Relaxed structures: Au on InAlAs2(110)

The contact is strained to fit the semiconductor's face, in one or more orientations, and the learned potential PET-MAD chose the terminations. DFT then relaxed each cell, with the semiconductor's middle held.

A periodic cell with two interfaces (Al15As24Au35In12), relaxed in r2SCAN:
86
Lattice="4.1556 5.9013 0 -4.1556 5.9013 0 3.1803 1.0177 38.74" pbc="T T T"
Al 0 5.901 1.039
Al 4.156 5.901 1.039
As -2.078 7.249 1.039
As 2.078 7.249 1.039
In 2.078 2.951 3.117
As 0 4.554 3.117
In 2.078 8.852 3.117
As 0 10.455 3.117
Al 0 5.901 5.194
Al 4.156 5.901 5.194
As -2.078 7.249 5.194
As 2.078 7.249 5.194
In 2.078 2.937 7.292
As 0.001 4.548 7.263
In 2.078 8.838 7.295
As 0 10.45 7.26
Al -0.003 5.894 9.336
Al 4.15 5.896 9.329
As -2.081 7.24 9.379
As 2.075 7.243 9.386
As 0.026 4.538 11.393
As 0.025 10.441 11.38
In 2.115 2.937 11.479
In 2.113 8.84 11.492
Al 0.122 5.679 13.632
Al 4.284 5.672 13.619
As 2.159 7.146 13.6
As -2.001 7.154 13.585
Au 1.136 3.443 14.575
Au 1.141 9.352 14.568
Au -0.821 4.817 15.877
Au 3.329 4.815 15.872
Au -0.899 7.71 15.916
Au 3.262 7.697 15.926
Au 1.215 6.204 17.296
Au 5.375 6.202 17.293
Au 1.177 3.239 17.439
Au 1.184 9.141 17.429
Au -0.936 4.72 18.774
Au 3.224 4.723 18.766
Au -0.864 7.669 18.778
Au 3.288 7.668 18.796
Au 1.161 6.191 20.215
Au 5.325 6.197 20.211
Au 1.163 3.233 20.275
Au 1.175 9.124 20.265
Au -0.914 4.68 21.607
Au 3.261 4.704 21.574
Au -0.939 7.715 21.648
Au 3.216 7.625 21.672
Au 1.065 6.208 23.019
Au 5.356 6.193 23.017
Au 1.02 3.243 23.261
Au 1.224 9.155 23.274
Al -0.952 4.851 24.236
Au 3.186 4.671 24.36
Au 3.184 7.641 24.611
Au -0.975 7.702 24.588
Au 5.288 5.866 25.847
Au 1.067 5.86 25.865
Au 3.179 9.827 26.558
Au 1.555 2.663 26.925
Al 3.183 4.633 26.932
Au 0.645 8.554 26.932
Al -0.984 6.571 27.234
Au 3.178 7.169 27.448
In 1.052 3.923 29.274
In 1.151 9.818 29.273
As 3.181 5.569 29.446
As 3.177 11.494 29.49
As 1.104 8.285 31.437
As 5.252 8.286 31.434
Al 3.177 6.948 31.5
Al -0.979 6.953 31.514
In 1.103 3.968 33.546
As 3.18 5.571 33.546
In 1.103 9.87 33.546
As 3.18 11.473 33.546
Al -0.975 6.919 35.623
Al 3.18 6.919 35.623
As 1.103 8.267 35.623
As 5.258 8.267 35.623
In 1.103 3.968 37.701
As 3.18 5.571 37.701
In 1.103 9.87 37.701
As 3.18 11.473 37.701

A periodic cell with two interfaces (Al24As37Au56In18), relaxed in r2SCAN:
135
Lattice="0 5.9013 0 -12.4669 0 0 1.7206 -0.9977 40.5424" pbc="T T T"
Al -8.311 0 1.039
Al -4.156 0 1.039
Al 0 0 1.039
As -10.389 1.348 1.039
As -6.233 1.348 1.039
As -2.078 1.348 1.039
In -10.389 2.951 3.117
In -6.233 2.951 3.117
In -2.078 2.951 3.117
As -8.311 4.554 3.117
As -4.156 4.554 3.117
As 0 4.554 3.117
Al -8.311 0 5.195
Al -4.156 0 5.195
Al 0 0 5.195
As -10.389 1.348 5.195
As -6.233 1.348 5.195
As -2.078 1.348 5.195
As -8.323 4.524 7.224
In -10.412 2.936 7.302
In -2.071 2.935 7.293
In -6.229 2.952 7.282
As -4.15 4.548 7.26
As -0.007 4.555 7.277
Al -8.32 0.005 9.244
Al -4.169 0.031 9.305
Al 0.004 -0.033 9.374
As -10.396 1.323 9.396
As -2.071 1.339 9.387
As -6.254 1.361 9.375
As -8.35 4.564 11.278
As -0.001 4.441 11.415
As -4.201 4.601 11.354
In -6.271 2.936 11.494
In -2.161 2.941 11.48
In -10.343 2.834 11.568
Al -8.497 -0.258 13.482
Al -4.26 -0.333 13.626
Al 0.542 5.347 13.617
As -2.59 1.652 13.729
Au -7.881 2.247 13.806
Au -5.136 2.141 13.91
Au -10.483 1.452 13.96
Au -6.466 4.613 14.753
Au -10.003 4.136 14.867
Au -0.536 1.115 15.225
Au -3.265 3.873 15.196
Au -0.478 3.968 15.42
Al -6.635 1.042 15.739
Au -8.304 2.59 16.825
Au -8.326 5.46 16.905
Au -11.166 2.457 17.019
Au -5.027 2.487 17.029
Au -4.889 5.453 16.979
Au -11.24 -0.375 17.08
Au -2.026 5.471 17.237
Au -2.043 2.414 17.303
Au -6.666 0.995 18.894
Au -6.671 3.988 18.91
Au -9.627 1.03 18.991
Au -0.304 1.005 19.019
Au -0.298 3.938 18.999
Au -9.684 3.976 18.968
Au -3.655 0.995 19.147
Au -3.644 3.947 19.111
Au -11.224 -0.483 20.887
Au -1.918 -0.497 20.86
Au -11.217 2.477 20.902
Au -8.133 2.506 20.933
Au -1.925 2.476 20.882
Au -8.143 -0.465 20.984
Au -5.22 -0.475 21.022
Au -5.225 2.498 21.009
Au -0.359 0.962 22.725
Au -9.747 0.996 22.844
Au -3.478 0.983 22.758
Au -3.438 3.943 22.786
Au -0.366 3.937 22.82
Au -9.796 3.95 22.863
Au -6.672 1.03 23.034
Au -6.675 3.981 23.031
Au -1.847 2.392 24.724
Au -4.755 -0.493 24.815
Au -1.799 -0.515 24.795
Au -11.414 2.403 24.762
Au -4.836 2.479 24.787
Au -8.485 -0.492 24.892
Au 0.996 -0.51 24.862
Au -8.407 2.478 24.864
Al -6.597 0.951 25.917
Au -6.597 4.278 26.535
Al -0.406 1.094 26.566
Au -10.186 0.829 26.913
Au -3.066 0.827 26.857
Au -10.178 3.773 26.875
Au -3.041 3.783 26.851
Au -0.381 3.584 27.449
Au -7.985 2.318 27.826
Au -5.216 2.321 27.822
As -0.368 0.387 29.007
Al -6.588 4.713 29.02
Al -2.36 4.804 29.047
Al -10.82 4.826 29.055
As -8.673 0.264 29.194
As -4.5 0.252 29.171
In -0.354 1.974 31.143
In -4.499 1.948 31.197
In -8.678 1.953 31.213
As -6.587 3.548 31.223
As -10.746 3.561 31.191
As -2.434 3.557 31.19
As -0.357 0.362 33.237
As -8.672 0.343 33.288
As -4.507 0.345 33.28
Al -10.754 4.907 33.269
Al -6.589 4.912 33.279
Al -2.427 4.906 33.266
In -8.669 1.953 35.348
In -4.513 1.953 35.348
In -0.357 1.953 35.348
As -10.746 3.556 35.348
As -6.591 3.556 35.348
As -2.435 3.556 35.348
As -8.669 0.35 37.426
As -4.513 0.35 37.426
As -0.357 0.35 37.426
Al -10.746 4.904 37.426
Al -6.591 4.904 37.426
Al -2.435 4.904 37.426
In -8.669 1.953 39.504
In -4.513 1.953 39.504
In -0.357 1.953 39.504
As -10.746 3.556 39.504
As -6.591 3.556 39.504
As -2.435 3.556 39.504

A periodic cell with two interfaces (Al15As22Au41In12), relaxed in r2SCAN:
90
Lattice="0 5.9013 0 -8.3112 0 0 1.2853 2.3919 39.7407" pbc="T T T"
As -6.233 1.348 1.039
As -2.078 1.348 1.039
Al -4.156 5.901 1.039
Al 0 5.901 1.039
In -6.233 2.951 3.117
In -2.078 2.951 3.117
As -4.156 4.554 3.117
As 0 4.554 3.117
As -6.233 1.348 5.194
As -2.078 1.348 5.194
Al -4.156 5.901 5.194
Al 0 5.901 5.194
As -4.163 4.504 7.224
As -0.007 4.534 7.238
In -6.251 2.92 7.313
In -2.075 2.92 7.311
Al -4.169 5.867 9.258
Al -0.014 5.867 9.305
As -6.236 1.309 9.41
As -2.103 1.308 9.404
As -0.024 4.351 11.231
As -4.181 4.583 11.353
In -6.192 2.835 11.591
In -2.171 2.834 11.584
Al -0.023 5.351 13.421
Al -4.155 5.81 13.518
Au -1.705 1.244 13.823
Au -6.656 1.249 13.852
Au -4.173 2.475 13.854
Au -6.145 4.414 14.64
Au -2.202 4.414 14.665
Al -0.026 2.948 14.762
Au -4.17 5.718 16.289
Au -4.167 2.781 16.674
Au -6.932 5.934 16.838
Au -1.42 5.955 16.844
Au -6.931 2.851 16.866
Au -1.413 2.861 16.877
Au -5.536 4.401 18.838
Au -2.814 4.412 18.84
Au -5.534 1.42 18.893
Au -2.813 1.434 18.903
Au -0.021 4.404 18.892
Au -0.007 1.426 18.984
Au -6.937 2.936 21.029
Au -4.187 2.929 20.975
Au -1.399 2.936 21.006
Au -6.943 5.868 21.048
Au -4.19 5.858 20.967
Au -1.399 5.87 21.022
Au -2.807 1.493 23.11
Au -5.572 4.432 23.127
Au -2.778 4.414 23.074
Au -0.02 4.371 23.133
Au -5.559 1.48 23.185
Au -0.008 1.493 23.155
Al -4.15 5.91 24.889
Au -1.475 5.969 25.13
Au -4.154 3.16 25.192
Au -6.917 5.848 25.286
Au -6.94 2.897 25.441
Au -1.42 2.971 25.363
Au -4.921 7.14 26.989
Al -0.156 7.28 26.965
Au -3.03 4.952 27.172
Au -5.724 4.604 27.542
Au -0.25 4.768 27.452
Au -6.965 2.5 28.659
Au -1.474 2.682 28.753
Au -4.156 2.936 29.049
In -0.786 5.232 30.144
In -4.896 5.342 30.22
As -2.822 7.019 30.407
As -7.028 6.824 30.568
As -4.918 3.768 32.424
As -0.786 3.773 32.412
Al -7.012 2.417 32.504
Al -2.846 2.406 32.502
In -4.948 5.342 34.546
In -0.792 5.342 34.546
As -7.026 6.945 34.546
As -2.87 6.945 34.546
Al -7.026 2.392 36.624
Al -2.87 2.392 36.624
As -4.948 3.74 36.624
As -0.792 3.74 36.624
In -4.948 5.342 38.702
In -0.792 5.342 38.702
As -7.026 6.945 38.702
As -2.87 6.945 38.702

A periodic cell with two interfaces (Al22As37Au51In18), relaxed in r2SCAN:
128
Lattice="4.1556 5.9013 0 -8.3112 5.9013 0 -0.5712 1.609 38.8298" pbc="T T T"
Al -4.156 5.901 1.039
Al 0 5.901 1.039
As -6.233 7.249 1.039
As -2.078 7.249 1.039
As 2.078 7.249 1.039
Al -4.156 11.803 1.039
In -2.078 2.951 3.117
As -4.156 4.554 3.117
As 0 4.554 3.117
In -6.233 8.852 3.117
In -2.078 8.852 3.117
As -4.156 10.455 3.117
Al -4.156 5.901 5.194
Al 0 5.901 5.194
As -6.233 7.249 5.194
As -2.078 7.249 5.194
As 2.078 7.249 5.194
Al -4.156 11.803 5.194
As -4.135 10.436 7.234
In -2.084 2.943 7.3
As -4.169 4.536 7.257
As 0.004 4.537 7.263
In -6.22 8.841 7.296
In -2.077 8.818 7.295
Al -4.165 5.845 9.349
Al -0.01 5.887 9.333
Al -4.113 11.83 9.256
As -2.107 7.208 9.37
As 2.097 7.203 9.357
As -6.2 7.284 9.416
As -4.133 4.307 11.294
As -4.116 10.526 11.342
As -0.081 4.563 11.423
In -2.148 8.738 11.525
In -6.244 8.969 11.514
In -2.046 2.722 11.586
Al -4.053 11.97 13.344
Au -5.784 7.107 13.392
Al -3.977 5.22 13.558
Al -0.018 5.844 13.564
As -2.229 7.022 13.596
Au 2.017 7.321 13.936
Au 0.377 2.719 14.213
Au -4.921 9.585 14.483
Au -2.14 10.596 14.577
Au -3.937 3.347 15.35
Au -1.411 4.407 15.472
Au 1.263 5.131 15.666
Au -2.701 8.169 15.783
Au -4.314 12.037 15.908
Au -5.495 7.152 16.137
Au -3.376 5.657 17.134
Au -0.662 6.731 17.082
Au 1.988 7.726 17.059
Au 0.612 2.728 17.178
Au -4.915 9.627 17.354
Au -2.143 10.627 17.406
Au -0.024 9.151 18.509
Au -1.4 4.2 18.557
Au 1.322 5.209 18.619
Au -2.796 8.144 18.625
Au -4.259 12.157 18.735
Au -5.615 7.194 18.868
Au -3.528 5.678 20.026
Au -0.752 6.684 20.003
Au 1.977 7.71 20.017
Au 0.637 2.799 20.169
Au -4.928 9.686 20.22
Au -2.154 10.635 20.207
Au -0.091 9.143 21.449
Au -1.425 4.253 21.472
Au 1.315 5.276 21.536
Au -2.904 8.155 21.485
Au -4.278 12.155 21.6
Au -5.666 7.234 21.711
Au -3.59 5.635 22.848
Au -0.839 6.74 22.857
Au 1.953 7.779 22.905
Au -2.2 10.626 23.016
Au 0.669 2.869 23.144
Au -4.941 9.686 23.185
Au -1.494 4.297 24.413
Au -2.94 8.111 24.437
Au -0.123 8.98 24.445
Au 1.185 5.436 24.537
Au -4.401 12.372 24.462
Au -5.695 7.158 24.681
Al -1.037 6.59 25.471
Au -3.616 5.56 25.748
Al -4.897 10.251 25.692
Al 0.043 2.808 25.763
Au -2.308 10.624 25.885
Au -2.451 3.108 26.807
Au 3.419 6.711 27.15
Al -4.643 7.216 27.305
As -6.334 9.054 27.269
As -0.478 7.683 27.629
As -2.68 8.841 27.604
In -2.612 4.404 29.176
In 1.588 4.558 29.502
As -4.644 6.095 29.512
As -0.571 6.097 29.53
In -2.63 10.524 29.629
As -4.703 12.074 29.566
As -2.636 3.003 31.468
Al -0.589 1.637 31.583
Al -4.701 7.486 31.557
Al -0.531 7.52 31.581
As -6.796 8.834 31.555
As -2.624 8.821 31.604
In -2.649 4.56 33.635
In 1.507 4.56 33.635
As -4.727 6.163 33.635
As -0.571 6.163 33.635
In -2.649 10.461 33.635
As -4.727 12.064 33.635
Al -0.571 1.609 35.713
Al -4.727 7.51 35.713
Al -0.571 7.51 35.713
As -6.805 8.858 35.713
As -2.649 8.858 35.713
As 1.507 8.858 35.713
In -2.649 4.56 37.791
In 1.507 4.56 37.791
As -4.727 6.163 37.791
As -0.571 6.163 37.791
In -2.649 10.461 37.791
As -4.727 12.064 37.791
